Relaxed structures from a DFT study of Ru on Mo's site at the top of the slip by 1/2[1-11] on (110) in Mo (Im-3m)

They can include metastable forms and reference structures, such as a clean host or a free molecule. Learned potentials proposed many of the starting structures, and made any amorphous part.

A guest at one site (Mo119Ru), relaxed in r2SCAN with the slip held:
120
Lattice="7.2765 -5.1453 0 1.8191 10.2905 0 0.4548 -1.2863 22.4573" pbc="T T T"
Mo 5.457 -3.859 1.028
Mo 1.819 -1.287 1.028
Mo 4.549 -1.286 1.027
Mo 7.276 -1.287 1.029
Mo 0.91 1.287 1.028
Mo 3.638 1.285 1.029
Mo 6.367 1.287 1.025
Mo 2.729 3.86 1.026
Mo 5.457 3.858 1.033
Mo 8.186 3.859 1.027
Mo 1.819 6.431 1.031
Mo 4.548 6.432 1.027
Mo 7.277 -5.145 3.257
Mo 3.639 -2.573 3.258
Mo 6.365 -2.572 3.258
Mo 2.732 0 3.258
Mo 5.457 0 3.259
Mo 8.185 0.001 3.254
Mo 1.818 2.571 3.257
Mo 4.549 2.572 3.253
Mo 7.278 2.573 3.261
Mo 3.636 5.144 3.261
Mo 6.366 5.146 3.253
Mo 2.73 7.718 3.254
Mo 5.457 -3.858 5.493
Mo 1.817 -1.289 5.491
Mo 4.548 -1.286 5.5
Mo 7.278 -1.285 5.49
Mo 0.911 1.287 5.49
Mo 3.638 1.283 5.493
Mo 6.366 1.286 5.487
Mo 2.732 3.864 5.478
Mo 5.457 3.858 5.49
Mo 8.184 3.855 5.477
Mo 1.818 6.432 5.491
Mo 4.549 6.433 5.487
Mo 7.265 -5.152 7.707
Mo 3.634 -2.572 7.721
Mo 6.379 -2.581 7.717
Mo 2.717 0.007 7.719
Mo 5.464 0 7.721
Mo 8.188 -0.007 7.714
Mo 1.831 2.579 7.707
Mo 4.545 2.57 7.711
Mo 7.277 2.575 7.713
Mo 3.638 5.143 7.712
Mo 6.368 5.148 7.71
Mo 2.726 7.725 7.714
Ru 0.908 1.288 9.813
Mo 5.432 -3.853 9.942
Mo 4.551 -1.284 9.911
Mo 3.661 1.273 9.945
Mo 6.399 1.302 9.931
Mo 2.699 3.803 9.93
Mo 5.455 3.859 9.922
Mo 8.216 3.92 9.93
Mo 1.819 6.432 9.928
Mo 4.518 6.42 9.931
Mo 1.82 -1.288 9.959
Mo 7.276 -1.291 9.96
Mo 6.833 -3.835 12.272
Mo 3.18 -1.264 12.347
Mo 2.259 1.264 12.271
Mo 4.089 3.855 12.348
Mo 6.828 3.859 12.348
Mo 5.917 -1.306 12.352
Mo 5.002 1.301 12.359
Mo 7.723 1.274 12.363
Mo 1.378 3.891 12.384
Mo 3.192 6.444 12.36
Mo 5.913 6.418 12.362
Mo 2.26 8.973 12.386
Mo 7.737 -2.583 14.547
Mo 1.358 0.01 14.546
Mo 5.009 -2.579 14.56
Mo 4.085 0.006 14.56
Mo 6.817 0.002 14.582
Mo 3.183 2.573 14.568
Mo 5.909 2.574 14.575
Mo 8.64 2.572 14.578
Mo 2.276 5.145 14.579
Mo 5.006 5.143 14.572
Mo 7.731 5.146 14.57
Mo 4.098 7.716 14.583
Mo 6.825 -3.858 16.787
Mo 3.184 -1.282 16.786
Mo 5.911 -1.289 16.788
Mo 2.271 1.285 16.788
Mo 5.001 1.288 16.795
Mo 7.73 1.285 16.797
Mo 1.364 3.859 16.794
Mo 4.091 3.857 16.795
Mo 6.823 3.86 16.794
Mo 3.186 6.433 16.795
Mo 5.913 6.43 16.796
Mo 2.275 9.004 16.796
Mo 5.004 -2.571 19.023
Mo 7.73 -2.574 19.025
Mo 1.365 0.002 19.023
Mo 4.092 -0.001 19.025
Mo 6.822 0 19.023
Mo 3.183 2.573 19.023
Mo 5.911 2.571 19.026
Mo 8.642 2.574 19.025
Mo 2.273 5.144 19.027
Mo 5.004 5.146 19.025
Mo 7.732 5.145 19.025
Mo 4.092 7.717 19.025
Mo 6.823 -3.858 21.253
Mo 3.183 -1.286 21.253
Mo 5.912 -1.287 21.255
Mo 2.273 1.286 21.255
Mo 5.002 1.286 21.251
Mo 7.73 1.285 21.256
Mo 1.365 3.86 21.252
Mo 4.093 3.858 21.256
Mo 6.822 3.86 21.254
Mo 3.185 6.433 21.253
Mo 5.912 6.431 21.254
Mo 2.274 9.004 21.254

A guest at one site (Mo119Ru), relaxed in r2SCAN with the slip held:
120
Lattice="7.2765 -5.1453 0 1.8191 10.2905 0 0.4548 -1.2863 22.4573" pbc="T T T"
Mo 5.456 -3.858 1.031
Mo 1.821 -1.288 1.031
Mo 4.548 -1.287 1.029
Mo 7.276 -1.287 1.026
Mo 0.908 1.285 1.029
Mo 3.638 1.285 1.026
Mo 6.367 1.288 1.03
Mo 2.728 3.858 1.03
Mo 5.457 3.86 1.026
Mo 8.188 3.86 1.029
Mo 1.82 6.431 1.027
Mo 4.548 6.432 1.028
Mo 1.819 2.573 3.248
Mo 7.276 2.572 3.249
Mo 7.276 -5.146 3.26
Mo 3.638 -2.572 3.274
Mo 6.365 -2.571 3.256
Mo 2.729 -0.001 3.256
Mo 5.457 0 3.255
Mo 8.185 0 3.258
Mo 4.548 2.573 3.258
Mo 3.638 5.145 3.255
Mo 6.367 5.146 3.256
Mo 2.731 7.716 3.256
Mo 5.475 -3.874 5.507
Mo 1.801 -1.272 5.507
Mo 4.546 -1.285 5.49
Mo 7.274 -1.29 5.485
Mo 0.915 1.297 5.473
Mo 3.633 1.285 5.485
Mo 6.367 1.286 5.485
Mo 8.181 3.849 5.472
Mo 2.729 3.86 5.485
Mo 5.463 3.859 5.486
Mo 1.82 6.435 5.485
Mo 4.55 6.43 5.49
Ru 7.276 -5.145 7.711
Mo 3.638 -2.573 7.7
Mo 6.358 -2.556 7.706
Mo 2.741 0.001 7.714
Mo 5.468 0.011 7.706
Mo 8.186 0 7.704
Mo 1.797 2.546 7.702
Mo 4.548 2.573 7.704
Mo 7.298 2.599 7.702
Mo 3.627 5.134 7.705
Mo 6.356 5.144 7.715
Mo 2.738 7.703 7.705
Mo 5.478 -3.878 9.88
Mo 1.799 -1.269 9.881
Mo 4.536 -1.287 9.932
Mo 7.279 -1.287 9.927
Mo 0.906 1.329 9.941
Mo 3.63 1.285 9.924
Mo 6.362 1.286 9.921
Mo 8.189 3.817 9.941
Mo 2.734 3.86 9.922
Mo 5.465 3.859 9.925
Mo 1.818 6.433 9.926
Mo 4.56 6.432 9.932
Mo 6.826 -3.854 12.329
Mo 3.177 -1.295 12.336
Mo 7.73 1.29 12.348
Mo 5.919 6.442 12.336
Mo 2.268 8.999 12.331
Mo 5.915 -1.276 12.359
Mo 2.279 1.276 12.366
Mo 4.998 1.285 12.356
Mo 1.365 3.854 12.351
Mo 4.097 3.861 12.357
Mo 6.817 3.869 12.367
Mo 3.182 6.421 12.357
Mo 5.003 -2.574 14.568
Mo 7.731 -2.572 14.574
Mo 1.364 0 14.569
Mo 4.095 -0.001 14.576
Mo 6.824 0 14.573
Mo 3.184 2.572 14.576
Mo 5.913 2.572 14.575
Mo 8.642 2.573 14.574
Mo 2.272 5.146 14.573
Mo 5 5.146 14.576
Mo 7.732 5.146 14.57
Mo 4.093 7.718 14.567
Mo 6.822 -3.859 16.795
Mo 3.183 -1.287 16.793
Mo 5.912 -1.286 16.796
Mo 2.274 1.285 16.795
Mo 5.003 1.287 16.796
Mo 7.732 1.287 16.797
Mo 1.364 3.858 16.796
Mo 4.093 3.859 16.797
Mo 6.822 3.86 16.794
Mo 3.183 6.432 16.797
Mo 5.912 6.433 16.793
Mo 2.274 9.004 16.794
Mo 5.002 -2.572 19.027
Mo 7.731 -2.573 19.026
Mo 1.365 -0.001 19.026
Mo 4.093 0 19.026
Mo 6.822 0 19.026
Mo 3.183 2.573 19.027
Mo 5.912 2.573 19.028
Mo 8.64 2.573 19.026
Mo 2.274 5.146 19.027
Mo 5.003 5.145 19.026
Mo 7.731 5.146 19.026
Mo 4.093 7.718 19.026
Mo 6.822 -3.86 21.256
Mo 3.183 -1.286 21.257
Mo 5.911 -1.287 21.254
Mo 2.274 1.287 21.253
Mo 5.003 1.286 21.256
Mo 7.731 1.285 21.255
Mo 1.364 3.859 21.256
Mo 4.093 3.859 21.255
Mo 6.822 3.859 21.256
Mo 3.183 6.432 21.255
Mo 5.912 6.431 21.255
Mo 2.274 9.004 21.255

A guest at one site (Mo119Ru), relaxed in r2SCAN with the slip held:
120
Lattice="7.2765 -5.1453 0 1.8191 10.2905 0 0.4548 -1.2863 22.4573" pbc="T T T"
Mo 5.458 -3.859 1.03
Mo 1.819 -1.286 1.03
Mo 4.548 -1.286 1.047
Mo 7.276 -1.287 1.03
Mo 0.91 1.287 1.032
Mo 3.637 1.286 1.03
Mo 6.367 1.286 1.027
Mo 2.73 3.86 1.022
Mo 5.457 3.859 1.031
Mo 8.185 3.858 1.022
Mo 1.819 6.431 1.03
Mo 4.548 6.432 1.027
Mo 7.27 -5.155 3.244
Mo 1.824 2.581 3.243
Mo 3.639 -2.572 3.257
Mo 6.386 -2.586 3.276
Mo 2.71 0.014 3.275
Mo 5.457 0 3.257
Mo 8.186 -0.004 3.255
Mo 4.544 2.571 3.255
Mo 7.276 2.572 3.255
Mo 3.638 5.145 3.255
Mo 6.371 5.148 3.255
Mo 2.73 7.722 3.255
Mo 5.442 -3.858 5.487
Mo 1.825 -1.302 5.482
Mo 4.548 -1.286 5.481
Mo 7.27 -1.271 5.483
Ru 0.911 1.286 5.487
Mo 3.653 1.285 5.486
Mo 6.378 1.301 5.482
Mo 2.71 3.834 5.481
Mo 5.457 3.858 5.484
Mo 8.205 3.885 5.481
Mo 1.819 6.431 5.484
Mo 4.537 6.418 5.482
Mo 7.277 -5.155 7.721
Mo 3.641 -2.574 7.702
Mo 6.386 -2.586 7.678
Mo 2.71 0.013 7.678
Mo 5.455 0.001 7.702
Mo 8.189 -0.006 7.703
Mo 1.82 2.583 7.721
Mo 4.544 2.572 7.699
Mo 7.277 2.574 7.704
Mo 3.637 5.144 7.704
Mo 6.371 5.146 7.7
Mo 2.727 7.724 7.702
Mo 5.462 -3.862 9.921
Mo 1.827 -1.291 9.925
Mo 4.548 -1.286 9.894
Mo 7.267 -1.283 9.925
Mo 0.911 1.286 9.912
Mo 3.634 1.289 9.923
Mo 6.366 1.287 9.922
Mo 2.734 3.857 9.935
Mo 5.457 3.858 9.92
Mo 8.18 3.864 9.934
Mo 1.819 6.431 9.92
Mo 4.549 6.432 9.923
Mo 6.821 -3.859 12.347
Mo 3.187 -1.283 12.346
Mo 5.909 -1.289 12.347
Mo 2.275 1.287 12.349
Mo 5.005 1.286 12.351
Mo 7.732 1.283 12.352
Mo 1.361 3.856 12.36
Mo 4.091 3.862 12.352
Mo 6.825 3.855 12.351
Mo 3.182 6.435 12.352
Mo 5.91 6.432 12.352
Mo 2.277 9.006 12.36
Mo 5.003 -2.573 14.572
Mo 7.73 -2.574 14.574
Mo 1.366 0.001 14.572
Mo 4.093 0 14.572
Mo 6.82 0.001 14.575
Mo 3.185 2.572 14.575
Mo 5.912 2.573 14.572
Mo 8.641 2.573 14.575
Mo 2.274 5.145 14.574
Mo 5.003 5.145 14.573
Mo 7.73 5.146 14.574
Mo 4.094 7.717 14.575
Mo 6.822 -3.859 16.796
Mo 3.184 -1.286 16.796
Mo 5.911 -1.286 16.797
Mo 2.274 1.286 16.797
Mo 5.003 1.286 16.797
Mo 7.731 1.286 16.796
Mo 1.364 3.859 16.797
Mo 4.093 3.859 16.796
Mo 6.821 3.86 16.797
Mo 3.184 6.432 16.797
Mo 5.912 6.432 16.797
Mo 2.274 9.004 16.797
Mo 5.003 -2.572 19.028
Mo 7.731 -2.573 19.029
Mo 1.365 0 19.028
Mo 4.092 -0.001 19.029
Mo 6.822 0 19.028
Mo 3.184 2.573 19.026
Mo 5.912 2.573 19.029
Mo 8.641 2.573 19.027
Mo 2.274 5.145 19.028
Mo 5.003 5.146 19.028
Mo 7.732 5.146 19.029
Mo 4.093 7.717 19.028
Mo 6.82 -3.858 21.258
Mo 3.186 -1.287 21.258
Mo 5.912 -1.287 21.257
Mo 2.272 1.285 21.257
Mo 5.003 1.286 21.254
Mo 7.732 1.287 21.258
Mo 1.364 3.859 21.254
Mo 4.093 3.858 21.258
Mo 6.822 3.86 21.254
Mo 3.184 6.432 21.254
Mo 5.912 6.432 21.257
Mo 2.274 9.005 21.257

A guest at one site (Mo119Ru), relaxed in r2SCAN with the slip held:
120
Lattice="7.2765 -5.1453 0 1.8191 10.2905 0 0.4548 -1.2863 22.4573" pbc="T T T"
Mo 4.548 -1.287 1.03
Mo 7.276 -1.291 1.029
Mo 0.917 1.294 1.015
Mo 3.634 1.284 1.029
Mo 6.367 1.287 1.028
Mo 2.729 3.859 1.028
Mo 5.461 3.861 1.029
Mo 8.181 3.851 1.015
Mo 1.819 6.436 1.029
Mo 4.548 6.433 1.029
Mo 5.475 -3.873 1.05
Mo 1.8 -1.273 1.051
Ru 7.274 -5.145 3.251
Mo 3.638 -2.573 3.253
Mo 6.361 -2.558 3.253
Mo 2.748 -0.003 3.253
Mo 5.469 0.016 3.253
Mo 8.186 0.001 3.253
Mo 1.799 2.543 3.253
Mo 4.548 2.573 3.253
Mo 7.296 2.601 3.253
Mo 3.626 5.129 3.253
Mo 6.349 5.148 3.252
Mo 2.736 7.704 3.254
Mo 5.475 -3.872 5.458
Mo 1.801 -1.273 5.458
Mo 4.548 -1.287 5.478
Mo 7.276 -1.291 5.48
Mo 0.915 1.295 5.496
Mo 3.635 1.284 5.48
Mo 6.368 1.287 5.482
Mo 2.728 3.859 5.481
Mo 5.461 3.861 5.479
Mo 8.181 3.851 5.496
Mo 1.819 6.436 5.479
Mo 4.548 6.432 5.479
Mo 7.277 -5.146 7.697
Mo 3.638 -2.573 7.682
Mo 6.365 -2.572 7.702
Mo 2.73 -0.001 7.702
Mo 5.458 -0.001 7.701
Mo 8.186 0 7.701
Mo 1.822 2.573 7.708
Mo 4.548 2.573 7.7
Mo 7.274 2.572 7.709
Mo 3.638 5.147 7.701
Mo 6.366 5.147 7.701
Mo 2.73 7.718 7.702
Mo 5.455 -3.858 9.919
Mo 1.821 -1.287 9.919
Mo 4.547 -1.287 9.924
Mo 7.278 -1.288 9.925
Mo 0.907 1.283 9.921
Mo 3.64 1.282 9.925
Mo 6.368 1.288 9.92
Mo 2.726 3.858 9.92
Mo 5.456 3.863 9.925
Mo 8.189 3.861 9.921
Mo 1.819 6.435 9.925
Mo 4.549 6.432 9.923
Mo 6.822 -3.855 12.353
Mo 3.182 -1.284 12.354
Mo 5.909 -1.286 12.353
Mo 2.272 1.287 12.355
Mo 5.001 1.286 12.352
Mo 7.731 1.284 12.352
Mo 1.366 3.86 12.351
Mo 4.094 3.858 12.353
Mo 6.822 3.859 12.355
Mo 3.186 6.433 12.354
Mo 5.913 6.43 12.353
Mo 2.274 9.001 12.352
Mo 5.002 -2.573 14.576
Mo 7.73 -2.572 14.575
Mo 1.363 0 14.575
Mo 4.093 0 14.576
Mo 6.822 0 14.574
Mo 3.183 2.573 14.574
Mo 5.913 2.573 14.576
Mo 8.641 2.572 14.575
Mo 2.275 5.145 14.575
Mo 5.003 5.145 14.576
Mo 7.732 5.145 14.574
Mo 4.094 7.718 14.575
Mo 6.821 -3.859 16.799
Mo 3.183 -1.286 16.799
Mo 5.911 -1.286 16.798
Mo 2.274 1.287 16.797
Mo 5.003 1.286 16.798
Mo 7.731 1.286 16.797
Mo 1.364 3.859 16.798
Mo 4.094 3.859 16.798
Mo 6.822 3.859 16.799
Mo 3.184 6.432 16.799
Mo 5.913 6.432 16.798
Mo 2.274 9.004 16.798
Mo 5.003 -2.573 19.03
Mo 7.73 -2.573 19.027
Mo 1.363 -0.001 19.03
Mo 4.093 -0.001 19.027
Mo 6.823 0.001 19.031
Mo 3.182 2.572 19.031
Mo 5.912 2.574 19.027
Mo 8.642 2.574 19.03
Mo 2.275 5.145 19.028
Mo 5.003 5.145 19.03
Mo 7.729 5.146 19.032
Mo 4.095 7.717 19.031
Mo 2.275 1.288 21.249
Mo 7.731 1.285 21.25
Mo 6.822 -3.859 21.257
Mo 3.184 -1.287 21.258
Mo 5.912 -1.287 21.257
Mo 5.002 1.287 21.259
Mo 1.364 3.859 21.258
Mo 4.093 3.86 21.257
Mo 6.822 3.859 21.257
Mo 3.184 6.432 21.257
Mo 5.912 6.432 21.275
Mo 2.274 9.004 21.261

A guest at one site (Mo119Ru), relaxed in r2SCAN with the slip held:
120
Lattice="7.2765 -5.1453 0 1.8191 10.2905 0 0.4548 -1.2863 22.4573" pbc="T T T"
Mo 5.438 -3.857 1.026
Mo 1.826 -1.301 1.026
Mo 4.548 -1.286 1.026
Mo 7.269 -1.272 1.026
Ru 0.91 1.286 1.027
Mo 3.657 1.284 1.025
Mo 6.378 1.301 1.026
Mo 2.71 3.831 1.025
Mo 5.457 3.859 1.026
Mo 8.205 3.888 1.025
Mo 1.819 6.431 1.025
Mo 4.538 6.417 1.025
Mo 3.637 -2.571 3.249
Mo 6.386 -2.586 3.229
Mo 2.71 0.013 3.229
Mo 5.458 -0.001 3.249
Mo 8.186 -0.004 3.249
Mo 4.543 2.571 3.249
Mo 6.372 5.147 3.25
Mo 2.729 7.723 3.249
Mo 7.27 -5.153 3.264
Mo 1.824 2.581 3.264
Mo 7.277 2.572 3.251
Mo 3.638 5.145 3.251
Mo 5.457 -3.858 5.478
Mo 1.819 -1.286 5.479
Mo 4.548 -1.287 5.463
Mo 7.276 -1.287 5.479
Mo 0.91 1.287 5.476
Mo 3.638 1.286 5.478
Mo 6.366 1.285 5.48
Mo 2.73 3.86 5.487
Mo 5.458 3.859 5.478
Mo 8.184 3.858 5.486
Mo 1.819 6.431 5.479
Mo 4.548 6.432 5.48
Mo 7.277 -5.144 7.701
Mo 3.638 -2.571 7.702
Mo 6.365 -2.571 7.7
Mo 2.73 -0.001 7.699
Mo 5.457 0 7.702
Mo 8.185 0 7.703
Mo 1.819 2.571 7.701
Mo 4.548 2.572 7.703
Mo 7.277 2.573 7.701
Mo 3.638 5.145 7.701
Mo 6.367 5.146 7.704
Mo 2.729 7.718 7.703
Mo 5.457 -3.858 9.923
Mo 1.819 -1.286 9.923
Mo 4.548 -1.287 9.924
Mo 7.276 -1.287 9.923
Mo 0.909 1.286 9.924
Mo 3.638 1.286 9.922
Mo 6.367 1.287 9.923
Mo 2.73 3.858 9.925
Mo 5.458 3.859 9.923
Mo 8.186 3.859 9.926
Mo 1.819 6.432 9.922
Mo 4.547 6.432 9.923
Mo 6.821 -3.859 12.355
Mo 3.183 -1.286 12.354
Mo 5.913 -1.285 12.356
Mo 2.273 1.287 12.355
Mo 5.003 1.286 12.354
Mo 7.732 1.287 12.354
Mo 1.363 3.86 12.356
Mo 4.093 3.858 12.354
Mo 6.821 3.858 12.356
Mo 3.184 6.431 12.356
Mo 5.913 6.43 12.354
Mo 2.274 9.004 12.355
Mo 5.002 -2.572 14.577
Mo 7.731 -2.573 14.578
Mo 1.365 0 14.576
Mo 4.093 -0.001 14.577
Mo 6.821 0.001 14.577
Mo 3.184 2.573 14.576
Mo 5.912 2.573 14.577
Mo 8.641 2.572 14.576
Mo 2.274 5.145 14.576
Mo 5.003 5.145 14.578
Mo 7.731 5.146 14.577
Mo 4.094 7.718 14.577
Mo 6.821 -3.858 16.802
Mo 3.185 -1.287 16.802
Mo 5.912 -1.287 16.8
Mo 2.273 1.285 16.8
Mo 5.003 1.286 16.798
Mo 7.732 1.287 16.8
Mo 1.364 3.859 16.798
Mo 4.093 3.858 16.8
Mo 6.822 3.86 16.798
Mo 3.184 6.432 16.798
Mo 5.912 6.432 16.8
Mo 2.275 9.005 16.8
Mo 5.003 -2.573 19.047
Mo 7.731 -2.573 19.03
Mo 1.364 0 19.034
Mo 4.093 -0.001 19.03
Mo 6.822 0.001 19.03
Mo 3.183 2.573 19.023
Mo 5.912 2.572 19.031
Mo 8.641 2.573 19.023
Mo 2.274 5.145 19.031
Mo 5.002 5.145 19.03
Mo 7.731 5.146 19.03
Mo 4.094 7.718 19.03
Mo 2.28 1.295 21.241
Mo 2.267 8.995 21.242
Mo 6.841 -3.872 21.278
Mo 3.165 -1.273 21.278
Mo 5.912 -1.288 21.258
Mo 4.998 1.285 21.257
Mo 7.731 1.286 21.256
Mo 1.364 3.854 21.257
Mo 4.093 3.859 21.256
Mo 6.827 3.861 21.257
Mo 3.184 6.436 21.257
Mo 5.912 6.432 21.258
